Relaxed surfaces of CrTi2B6 (P6/mmm)

Miller indices refer to the conventional cell with roughly a = 3.0 Å, c = 9.5 Å. A slab's termination, or an adsorbate's site, needn't be the most stable one. Unless it was free, the lattice is the bulk crystal's, which may come from another functional.

A (10-13) slab (96 B, 16 Cr and 32 Ti atoms), relaxed in r2SCAN:
144
Lattice="12.0489 0 0 -4.5486 12.3015 0 0 0 21.5204" pbc="T T F"
B 2.99 1.046 7.446
B 9.014 1.046 7.446
B -0.021 1.07 7.45
B 6.003 1.07 7.45
B 1.474 4.962 7.545
B 7.498 4.962 7.545
B -3.054 9.122 7.46
B -0.041 9.119 7.46
B 2.97 9.122 7.46
B 5.983 9.119 7.46
B -1.534 4.932 7.564
B 4.491 4.932 7.564
Ti -3.059 11.64 7.738
Ti -0.051 11.645 7.739
Ti 2.965 11.64 7.738
Ti 5.974 11.645 7.739
Ti -1.541 7.395 7.765
Ti 1.467 7.403 7.772
Ti 4.483 7.395 7.765
Ti 7.492 7.403 7.772
B 1.482 1.639 7.936
B 4.496 1.647 7.941
B 7.506 1.639 7.936
B 10.52 1.647 7.941
Cr 2.968 3.345 7.867
Cr 8.992 3.345 7.867
Cr -0.01 3.394 7.945
Cr 6.015 3.394 7.945
B -0.031 5.6 7.862
B 2.981 5.575 7.937
B 5.993 5.6 7.862
B 9.006 5.575 7.937
B -1.549 9.758 7.911
B 1.463 9.76 7.914
B 4.475 9.758 7.911
B 7.487 9.76 7.914
B 1.484 2.727 9.416
B 4.488 2.736 9.406
B 7.509 2.727 9.416
B 10.513 2.736 9.406
B -0.037 6.7 9.383
B 2.973 6.683 9.399
B 5.988 6.7 9.383
B 8.998 6.683 9.399
B -1.554 10.887 9.361
B 1.459 10.886 9.364
B 4.471 10.887 9.361
B 7.483 10.886 9.364
Ti -0.022 0.954 9.778
Ti 2.991 0.952 9.778
Ti 6.002 0.954 9.778
Ti 9.015 0.952 9.778
Cr -1.499 4.997 9.836
Cr 1.423 4.996 9.829
Cr 4.525 4.997 9.836
Cr 7.447 4.996 9.829
Ti -3.06 9.064 9.764
Ti -0.041 9.064 9.762
Ti 2.964 9.064 9.764
Ti 5.983 9.064 9.762
B -0.029 3.286 10.106
B 2.987 3.314 10.081
B 5.995 3.286 10.106
B 9.011 3.314 10.081
B -1.542 7.261 10.065
B 1.469 7.255 10.08
B 4.482 7.261 10.065
B 7.493 7.255 10.08
B -3.061 11.439 10.054
B -0.049 11.44 10.054
B 2.964 11.439 10.054
B 5.975 11.44 10.054
B 2.979 4.414 11.441
B 9.003 4.414 11.441
B -1.548 8.383 11.415
B 1.461 8.354 11.439
B 4.477 8.383 11.415
B 7.485 8.354 11.439
B 1.484 0.229 11.467
B 4.497 0.229 11.466
B 7.508 0.229 11.467
B 10.521 0.229 11.466
B -0.034 4.408 11.455
B 5.99 4.408 11.455
Cr -0.077 6.672 11.685
Cr 3.025 6.672 11.691
Cr 5.947 6.672 11.685
Cr 9.049 6.672 11.691
Ti -1.555 10.715 11.742
Ti 1.457 10.717 11.743
Ti 4.47 10.715 11.742
Ti 7.481 10.717 11.743
Ti 1.483 2.604 11.757
Ti 4.489 2.604 11.758
Ti 7.508 2.604 11.757
Ti 10.513 2.604 11.758
B -1.54 4.969 12.138
B 1.474 4.986 12.121
B 4.484 4.969 12.138
B 7.499 4.986 12.121
B -3.061 8.942 12.104
B -0.041 8.933 12.114
B 2.963 8.942 12.104
B 5.984 8.933 12.114
B -0.023 0.781 12.159
B 2.989 0.783 12.156
B 6.001 0.781 12.159
B 9.013 0.783 12.156
B -0.028 1.911 13.61
B 2.985 1.909 13.606
B 5.997 1.911 13.61
B 9.009 1.909 13.606
B 1.467 6.094 13.583
B 7.491 6.094 13.583
Cr -1.567 8.275 13.575
Cr 4.457 8.275 13.575
B -3.059 10.029 13.585
B -0.048 10.021 13.58
B 2.966 10.029 13.585
B 5.976 10.021 13.58
Ti 2.98 4.266 13.749
Ti 9.005 4.266 13.749
B -1.546 6.069 13.659
B 4.479 6.069 13.659
Cr 1.48 8.324 13.654
Cr 7.504 8.324 13.654
Ti 1.482 0.029 13.783
Ti 4.498 0.023 13.781
Ti 7.507 0.029 13.783
Ti 10.523 0.023 13.781
Ti -0.036 4.274 13.755
Ti 5.989 4.274 13.755
B -0.043 6.737 13.956
B 2.974 6.707 13.975
B 5.981 6.737 13.956
B 8.998 6.707 13.975
B 1.477 2.547 14.061
B 4.489 2.55 14.061
B 7.502 2.547 14.061
B 10.513 2.55 14.061
B -1.555 10.598 14.07
B 1.458 10.623 14.074
B 4.469 10.598 14.07
B 7.482 10.623 14.074

A (10-13) slab with H added as an adsorbate (96 B, 16 Cr, 1 H and 32 Ti atoms), relaxed in r2SCAN with the first 72 atoms held:
145
Lattice="12.0489 0 0 -4.5486 12.3015 0 0 0 21.5204" pbc="T T F"
B 2.99 1.046 6.196
B 9.014 1.046 6.196
B -0.021 1.07 6.2
B 6.003 1.07 6.2
B -3.054 9.122 6.21
B -0.041 9.119 6.21
B 2.97 9.122 6.21
B 5.983 9.119 6.21
B -1.534 4.932 6.314
B 4.491 4.932 6.314
B 1.474 4.962 6.295
B 7.498 4.962 6.295
Ti -1.541 7.395 6.515
Ti 1.467 7.403 6.522
Ti 4.483 7.395 6.515
Ti 7.492 7.403 6.522
Ti -3.059 11.64 6.488
Ti -0.051 11.645 6.489
Ti 2.965 11.64 6.488
Ti 5.974 11.645 6.489
Cr 2.968 3.345 6.617
Cr 8.992 3.345 6.617
B -0.031 5.6 6.612
B 5.993 5.6 6.612
B 1.482 1.639 6.686
B 4.496 1.647 6.691
B 7.506 1.639 6.686
B 10.52 1.647 6.691
Cr -0.01 3.394 6.695
Cr 6.015 3.394 6.695
B 2.981 5.575 6.687
B 9.006 5.575 6.687
B -1.549 9.758 6.661
B 1.463 9.76 6.664
B 4.475 9.758 6.661
B 7.487 9.76 6.664
B -0.037 6.7 8.133
B 2.973 6.683 8.149
B 5.988 6.7 8.133
B 8.998 6.683 8.149
B -1.554 10.887 8.111
B 1.459 10.886 8.114
B 4.471 10.887 8.111
B 7.483 10.886 8.114
B 1.484 2.727 8.166
B 4.488 2.736 8.156
B 7.509 2.727 8.166
B 10.513 2.736 8.156
Ti -0.022 0.954 8.528
Ti 2.991 0.952 8.528
Ti 6.002 0.954 8.528
Ti 9.015 0.952 8.528
Ti -3.06 9.064 8.514
Ti -0.041 9.064 8.512
Ti 2.964 9.064 8.514
Ti 5.983 9.064 8.512
Cr -1.499 4.997 8.586
Cr 1.423 4.996 8.579
Cr 4.525 4.997 8.586
Cr 7.447 4.996 8.579
B 2.987 3.314 8.831
B 9.011 3.314 8.831
B -1.542 7.261 8.815
B 1.469 7.255 8.83
B 4.482 7.261 8.815
B 7.493 7.255 8.83
B -3.061 11.439 8.804
B -0.049 11.44 8.804
B 2.964 11.439 8.804
B 5.975 11.44 8.804
B -0.029 3.286 8.856
B 5.995 3.286 8.856
B 1.484 0.225 10.216
B 4.497 0.228 10.216
B 7.509 0.228 10.217
B 10.521 0.228 10.215
B -0.036 4.407 10.204
B 2.98 4.412 10.19
B 5.994 4.406 10.203
B 8.999 4.412 10.188
B -1.548 8.38 10.165
B 1.461 8.355 10.187
B 4.477 8.38 10.163
B 7.486 8.354 10.187
Cr -0.072 6.669 10.435
Cr 3.021 6.671 10.445
Cr 5.95 6.673 10.432
Cr 9.045 6.671 10.436
Ti 1.482 2.615 10.536
Ti 4.492 2.608 10.506
Ti 7.508 2.602 10.507
Ti 10.51 2.608 10.505
Ti -1.556 10.712 10.493
Ti 1.457 10.715 10.492
Ti 4.47 10.714 10.492
Ti 7.481 10.714 10.493
B -0.022 0.78 10.912
B 2.987 0.781 10.908
B 6.001 0.78 10.91
B 9.013 0.781 10.907
B -1.549 4.978 10.872
B 1.475 4.985 10.868
B 4.493 4.978 10.871
B 7.499 4.984 10.87
B -3.06 8.938 10.855
B -0.04 8.931 10.863
B 2.964 8.939 10.853
B 5.983 8.93 10.863
B -0.04 1.887 12.349
B 2.998 1.884 12.346
B 1.467 6.095 12.325
B 7.491 6.088 12.338
Cr -1.564 8.273 12.326
Cr 4.458 8.272 12.324
B -3.058 10.017 12.338
B -0.047 10.014 12.332
B 2.967 10.024 12.335
B 5.976 10.013 12.332
B 5.998 1.907 12.36
B 9.009 1.905 12.356
B -1.546 6.065 12.404
B 4.478 6.066 12.398
Cr 1.481 8.321 12.396
Cr 7.503 8.317 12.396
Ti 1.482 0.009 12.538
Ti 4.501 0.016 12.53
Ti 7.507 0.025 12.532
Ti 10.52 0.016 12.531
Ti -0.061 4.289 12.481
Ti 3.005 4.28 12.477
Ti 5.987 4.271 12.501
Ti 9.007 4.263 12.493
B -0.042 6.731 12.705
B 2.974 6.703 12.725
B 5.982 6.729 12.704
B 8.998 6.702 12.723
B 1.479 2.48 12.844
B 4.486 2.539 12.813
B 7.502 2.544 12.811
B 10.517 2.539 12.814
B -1.555 10.589 12.822
B 1.459 10.614 12.825
B 4.469 10.59 12.821
B 7.482 10.611 12.825
H 1.483 3.41 13.712

A (10-13) slab with Cl added as an adsorbate (96 B, 1 Cl, 16 Cr and 32 Ti atoms, net moment 0.3 μB), relaxed in r2SCAN with the first 72 atoms held:
145
Lattice="12.0489 0 0 -4.5486 12.3015 0 0 0 21.5204" pbc="T T F"
B 2.99 1.046 6.196
B 9.014 1.046 6.196
B -0.021 1.07 6.2
B 6.003 1.07 6.2
B -3.054 9.122 6.21
B -0.041 9.119 6.21
B 2.97 9.122 6.21
B 5.983 9.119 6.21
B -1.534 4.932 6.314
B 4.491 4.932 6.314
B 1.474 4.962 6.295
B 7.498 4.962 6.295
Ti -1.541 7.395 6.515
Ti 1.467 7.403 6.522
Ti 4.483 7.395 6.515
Ti 7.492 7.403 6.522
Ti -3.059 11.64 6.488
Ti -0.051 11.645 6.489
Ti 2.965 11.64 6.488
Ti 5.974 11.645 6.489
Cr 2.968 3.345 6.617
Cr 8.992 3.345 6.617
B -0.031 5.6 6.612
B 5.993 5.6 6.612
B 1.482 1.639 6.686
B 4.496 1.647 6.691
B 7.506 1.639 6.686
B 10.52 1.647 6.691
Cr -0.01 3.394 6.695
Cr 6.015 3.394 6.695
B 2.981 5.575 6.687
B 9.006 5.575 6.687
B -1.549 9.758 6.661
B 1.463 9.76 6.664
B 4.475 9.758 6.661
B 7.487 9.76 6.664
B -0.037 6.7 8.133
B 2.973 6.683 8.149
B 5.988 6.7 8.133
B 8.998 6.683 8.149
B -1.554 10.887 8.111
B 1.459 10.886 8.114
B 4.471 10.887 8.111
B 7.483 10.886 8.114
B 1.484 2.727 8.166
B 4.488 2.736 8.156
B 7.509 2.727 8.166
B 10.513 2.736 8.156
Ti -0.022 0.954 8.528
Ti 2.991 0.952 8.528
Ti 6.002 0.954 8.528
Ti 9.015 0.952 8.528
Ti -3.06 9.064 8.514
Ti -0.041 9.064 8.512
Ti 2.964 9.064 8.514
Ti 5.983 9.064 8.512
Cr -1.499 4.997 8.586
Cr 1.423 4.996 8.579
Cr 4.525 4.997 8.586
Cr 7.447 4.996 8.579
B 2.987 3.314 8.831
B 9.011 3.314 8.831
B -1.542 7.261 8.815
B 1.469 7.255 8.83
B 4.482 7.261 8.815
B 7.493 7.255 8.83
B -3.061 11.439 8.804
B -0.049 11.44 8.804
B 2.964 11.439 8.804
B 5.975 11.44 8.804
B -0.029 3.286 8.856
B 5.995 3.286 8.856
B 1.484 0.227 10.216
B 4.496 0.227 10.214
B 7.508 0.224 10.214
B 10.522 0.227 10.214
B -0.03 4.406 10.203
B 2.974 4.413 10.187
B 5.988 4.406 10.206
B 9.006 4.412 10.193
B -1.548 8.38 10.163
B 1.461 8.352 10.188
B 4.477 8.38 10.164
B 7.486 8.357 10.183
Cr -0.077 6.673 10.431
Cr 3.024 6.67 10.434
Cr 5.952 6.669 10.434
Cr 9.047 6.669 10.442
Ti 1.483 2.603 10.507
Ti 4.485 2.608 10.505
Ti 10.517 2.608 10.507
Ti -1.555 10.714 10.49
Ti 1.457 10.712 10.492
Ti 4.469 10.71 10.491
Ti 7.482 10.715 10.492
Ti 7.506 2.617 10.55
B -3.06 8.941 10.85
B -0.023 0.78 10.909
B 2.989 0.781 10.906
B 6.002 0.78 10.911
B 9.012 0.78 10.909
B -1.53 4.979 10.87
B 1.475 4.985 10.869
B 4.474 4.979 10.869
B 7.5 4.981 10.877
B -0.041 8.928 10.862
B 2.964 8.936 10.854
B 5.985 8.931 10.86
B 5.978 1.872 12.346
B 9.03 1.869 12.345
B 1.467 6.088 12.338
B 7.492 6.122 12.273
Cr -1.567 8.274 12.322
Cr 4.461 8.273 12.322
B -3.057 10.025 12.334
B -0.05 10.01 12.333
B 2.967 10.012 12.339
B 5.979 10.012 12.333
B -0.026 1.907 12.357
B 2.986 1.906 12.352
B -1.546 6.068 12.4
B 4.48 6.067 12.407
Cr 1.479 8.316 12.397
Cr 7.507 8.326 12.387
Ti 1.483 0.025 12.532
Ti 4.494 0.011 12.528
Ti 10.528 0.012 12.528
Ti -0.036 4.272 12.499
Ti 2.983 4.265 12.492
Ti 5.956 4.3 12.497
Ti 9.037 4.289 12.493
Ti 2.958 12.297 12.534
B -0.043 6.73 12.705
B 2.974 6.702 12.723
B 5.984 6.737 12.7
B 8.997 6.709 12.717
B 1.478 2.545 12.81
B 4.494 2.538 12.816
B 10.509 2.538 12.815
B -1.556 10.589 12.82
B 1.456 10.604 12.825
B 4.471 10.582 12.821
B 7.484 10.613 12.824
B 7.504 2.378 12.89
Cl 7.499 3.565 14.401
